Relaxed surfaces of MnVTe3 (P-31c)

Miller indices refer to the conventional cell with roughly a = 6.9 Å, c = 12.7 Å. A slab's termination, or an adsorbate's site, needn't be the most stable one. Unless it was free, the lattice is the bulk crystal's, which may come from another functional.

A (0001) slab (8 Mn, 24 Te and 8 V atoms, net moment 48 μB), relaxed in r2SCAN:
40
Lattice="6.9127 0 0 0 11.9731 0 0 0 27.2062" pbc="T T F"
Mn 3.47 9.974 7.692
Te 5.716 5.938 8.732
Te 5.916 2.04 8.769
Te 2.406 0.076 8.906
Te 2.329 4.074 8.943
Te 2.302 7.945 8.919
Te 5.799 9.912 8.924
V 3.767 2.188 10.321
Mn 0.001 0.036 10.391
V 6.85 4.076 10.379
Mn 3.555 5.972 10.434
V 6.82 7.692 10.405
V 3.445 9.965 10.645
Te 1.271 2.029 11.825
Te 1.067 9.885 11.911
Te 4.611 0.05 11.963
Te 1.21 5.926 12.017
Te 4.688 4.056 12.069
Te 4.599 7.956 12.057
Mn 3.405 1.983 13.577
Mn 0.052 7.97 13.629
Te 5.77 1.969 15.149
Te 5.681 10.042 15.138
Te 5.758 6.037 15.243
Te 2.247 11.912 15.189
Te 2.39 3.898 15.295
Te 2.185 8.015 15.381
V 0.012 3.978 16.561
V 3.549 1.706 16.802
Mn 3.455 6.023 16.815
V 3.519 10.062 16.827
Mn 6.814 11.959 16.772
V 6.602 8.175 16.885
Te 1.155 1.958 18.287
Te 4.57 3.925 18.282
Te 1.051 6.062 18.3
Te 1.128 10.061 18.264
Te 4.453 8.027 18.437
Te 4.653 11.925 18.475
Mn 6.899 3.988 19.514

A (0001) slab (4 Mn, 12 Te and 4 V atoms, net moment 24.1 μB), relaxed in r2SCAN with the first 10 atoms held:
20
Lattice="6.9127 0 0 -3.4563 5.9865 0 0 0 25.5931" pbc="T T F"
Mn 0 0 10.442
V 3.456 1.996 10.369
V 0 3.991 10.514
Te 4.611 0.01 11.99
Te 1.159 1.989 11.99
Te 4.599 3.988 11.99
Mn 3.456 1.996 13.603
Te 2.302 0.01 15.216
Te 5.753 1.989 15.216
Te 2.314 3.988 15.216
Mn 0 3.991 7.576
Te 2.277 0.017 8.786
Te 5.759 1.963 8.786
Te 2.333 4.006 8.786
Mn 0 0 16.745
V 0 3.991 16.75
V 3.456 1.996 16.903
Te 1.108 1.979 18.27
Te -2.296 4.038 18.27
Te 1.188 5.956 18.27

A (11-22) slab (16 Mn, 48 Te and 16 V atoms, net moment 96.1 μB), relaxed in r2SCAN:
80
Lattice="11.9731 0 0 0 14.4122 0 0 0 26.6912" pbc="T T F"
Te 2.161 13.124 7.817
Te 3.916 5.709 8.167
Te 11.903 5.532 8.413
Te 8.163 5.633 8.355
Te 9.816 12.909 8.376
Te 6.058 12.759 8.463
Mn 0.074 0.112 8.888
Mn 5.994 7.235 8.888
Te 0.076 9.192 8.929
Te 3.968 9.169 8.859
Te 9.963 1.94 8.99
Te 2.06 2.015 8.974
Te 8.016 9.148 8.964
Te 5.995 2.08 9.05
V 1.988 7.181 9.111
V 4.099 0.145 9.172
V 7.871 0.155 9.246
V 10.047 7.32 9.196
Mn 2.035 11.036 9.437
Mn 10.013 4.445 10.213
Mn 8.003 11.67 10.205
V 2.014 1.621 11.614
Te 6.028 6.899 11.572
V 4.006 8.824 11.577
Te 11.936 14.1 11.573
Te 1.999 6.872 11.676
Te 4.024 14.092 11.701
V 9.921 1.562 11.787
Mn 6.04 1.699 11.798
Te 10.007 6.877 11.752
V 8.042 8.768 11.768
Mn 11.941 8.873 11.801
Te 7.967 14.084 11.791
Te 11.955 3.454 12.081
Te 8.035 3.584 12.102
Te 6.026 10.673 12.051
Te 9.945 10.777 12.108
Te 4.001 3.487 12.188
Te 2.005 10.739 12.152
Mn 4.114 6.006 13.306
Mn 1.873 13.38 13.386
Te 1.985 1.486 14.503
Te 3.981 8.647 14.539
Te 9.925 1.389 14.589
Te 6.005 1.52 14.61
Te 8.015 8.608 14.584
Te 11.934 8.713 14.64
Mn 11.919 3.274 14.893
V 8.038 3.411 14.904
Te 9.993 5.301 14.9
Mn 6.019 10.513 14.891
V 9.918 10.617 14.924
Te 7.952 12.509 14.939
Te 1.963 5.294 14.99
Te 3.987 12.514 15.015
V 3.973 3.352 15.077
Te 6.023 5.285 15.118
V 1.98 10.561 15.114
Te 11.931 12.486 15.119
Mn 7.947 0.528 16.478
Mn 9.956 7.715 16.487
Mn 3.951 8.35 17.254
V 10.088 4.819 17.445
V 1.888 4.828 17.52
V 7.913 12.066 17.495
Te 11.964 2.893 17.641
V 3.999 12.205 17.58
Te 3.926 2.958 17.718
Te 7.997 3.034 17.701
Te 9.943 10.238 17.727
Mn 5.913 4.861 17.803
Te 2.018 10.217 17.832
Te 5.911 10.194 17.762
Mn 11.965 12.15 17.804
Te 11.902 6.626 18.228
Te 8.143 6.476 18.315
Te 9.797 13.752 18.336
Te 6.057 13.853 18.279
Te 2.07 13.676 18.525
Te 3.825 6.262 18.875

A (2-1-12) slab (16 Mn, 48 Te and 16 V atoms, net moment 96.1 μB), relaxed in r2SCAN:
80
Lattice="11.9731 0 0 0 14.4122 0 0 0 26.7603" pbc="T T F"
Te 5.997 7.054 8.088
Te 9.978 10.522 8.434
Te 6.07 10.648 8.444
Te 11.873 2.965 8.504
Te 2.004 10.138 8.458
Te 0.24 13.363 8.542
Te 7.89 3.463 8.711
Te 4.014 3.554 8.658
Mn 8.05 8.702 8.849
Te 8.45 13.68 8.76
Te 10.015 6.616 8.893
Te 1.782 6.479 9.045
Te 3.578 13.681 9.113
Mn 10.579 0.759 9.384
V 7.715 5.898 9.739
Mn 6.068 13.253 9.704
V 4.222 6.019 9.79
V 3.801 11.015 10.023
Mn 0.075 11.16 10.118
V 1.803 3.916 10.242
V 10.124 4.025 10.277
V 8.112 11.292 10.301
Mn 5.908 3.611 10.531
Te 3.976 8.579 11.417
Te 6.056 1.196 11.544
Te 11.893 8.7 11.484
Te 8.05 8.693 11.582
Te 1.957 1.567 11.722
Mn 1.851 6.763 11.741
Te 9.971 1.621 11.82
Mn 3.764 13.863 11.864
Te 1.954 11.833 12
Te 5.918 11.848 12.031
Te 7.981 4.724 12.137
Te 10.053 11.942 12.103
Te 3.941 4.765 12.167
Te 11.933 4.802 12.155
Mn 5.972 9.28 13.235
V 4.138 2.184 13.365
V 7.811 2.182 13.408
V 1.824 9.489 13.352
V 10.124 9.488 13.396
Mn 11.959 2.391 13.525
Te 1.995 6.947 14.623
Te 5.947 6.869 14.605
Te 9.927 6.906 14.593
Te 4.066 14.142 14.657
Te 11.905 14.236 14.729
Te 7.941 14.251 14.76
Te 3.984 10.05 14.94
Mn 9.751 12.22 14.896
Mn 7.838 4.909 15.02
Te 7.944 10.105 15.038
Te 2.064 2.979 15.178
Te 0.069 10.475 15.216
Te 5.906 2.972 15.277
Te 9.962 3.093 15.343
Mn 11.894 8.061 16.229
V 2.126 0.38 16.46
V 4.138 7.647 16.484
V 7.79 7.755 16.518
Mn 6.061 0.512 16.642
V 9.788 0.656 16.737
V 10.209 5.653 16.97
V 1.729 5.773 17.021
Mn 0.081 12.831 17.056
Mn 4.592 10.913 17.376
Te 9.565 12.402 17.647
Te 7.769 5.193 17.716
Mn 2.063 2.97 17.911
Te 4.028 5.055 17.867
Te 1.903 8.208 18.05
Te 2.464 12.403 18
Te 10.001 8.117 18.102
Te 6.227 12.721 18.218
Te 0.083 1.023 18.317
Te 3.991 1.149 18.327
Te 7.99 1.534 18.302
Te 5.886 8.707 18.256
Te 0.01 4.617 18.672

A (11-23) slab (16 Mn, 48 Te and 16 V atoms, net moment 96 μB), relaxed in r2SCAN with the first 30 atoms held:
80
Lattice="11.9731 0 0 -5.9865 16.3536 0 0 0 24.6811" pbc="T T F"
Mn -3.991 11.717 10.719
V 7.982 0.056 11.342
Te 1.998 1.922 11.289
Te 5.977 1.929 11.298
Te 9.984 1.932 11.302
Mn 0 0 11.387
V -1.996 16.298 11.433
Te -3.998 14.421 11.473
Te 0.01 14.424 11.476
Te 3.988 14.432 11.486
Mn 9.978 4.636 12.056
Te -1.998 11.194 12.626
Te 1.989 11.205 12.638
Te 5.996 11.202 12.635
Mn 0 9.273 12.724
V 3.991 9.328 12.678
Te -1.989 7.34 12.809
Te 5.977 7.343 12.813
Te 1.998 7.351 12.822
V 7.982 9.217 12.769
Mn 1.996 13.909 13.392
V 1.996 2.247 14.014
Te -0.01 4.121 13.971
Te 3.998 4.124 13.975
Te 7.985 4.113 13.962
Te 0.01 0.262 14.149
Te 7.975 0.259 14.146
V 9.978 2.136 14.106
Mn 5.987 2.191 14.06
Te 3.988 0.27 14.158
Te 9.869 3.477 6.926
Te -2.055 6.905 7.135
Te 5.997 6.925 7.232
Te 2.11 3.381 7.28
Te 1.999 7.054 7.265
Te 5.857 3.239 7.358
Mn -0.046 5.103 7.494
V 7.912 5.022 7.713
V 4.018 5.173 7.826
Te 2.096 12.398 8.119
Mn 1.979 9.689 8.358
Te 5.901 16.194 8.541
Te -2.252 12.474 8.569
Te 2.029 15.948 8.612
Te -2.053 15.996 8.595
Te 5.983 12.184 8.702
Mn 0.014 14.095 8.79
V 4.153 14.142 8.892
V -4.313 14.242 8.89
Mn 3.961 2.403 9.24
V -2.021 7.011 9.776
Mn 5.952 7.091 10
Te -0.058 8.972 9.982
Te 7.985 8.974 10.003
Te 4.029 9.06 9.976
V 2.034 7.022 10.065
Te 0.012 5.148 10.207
Te 7.935 5.127 10.291
Te 3.975 5.14 10.416
Mn 3.945 6.865 14.89
V 1.742 11.407 15.231
V -1.855 11.534 15.225
Mn 5.976 11.582 15.327
Te 0.027 13.438 15.443
Te 3.952 9.641 15.527
Mn -2.157 7.648 15.551
Te 8.021 9.658 15.615
Te 3.754 13.191 15.566
Te -0.063 9.466 15.654
Mn -3.975 15.998 15.855
Te -3.887 13.275 15.986
V 4.265 4.192 16.573
V 7.744 4.239 16.556
Mn 0.039 4.173 16.684
Te 9.907 2.428 16.842
Te 5.975 6.247 16.815
Te 6.025 2.222 16.917
Te 2.066 2.266 16.881
Te 2.207 5.929 16.954
Te -2.087 5.781 17.429
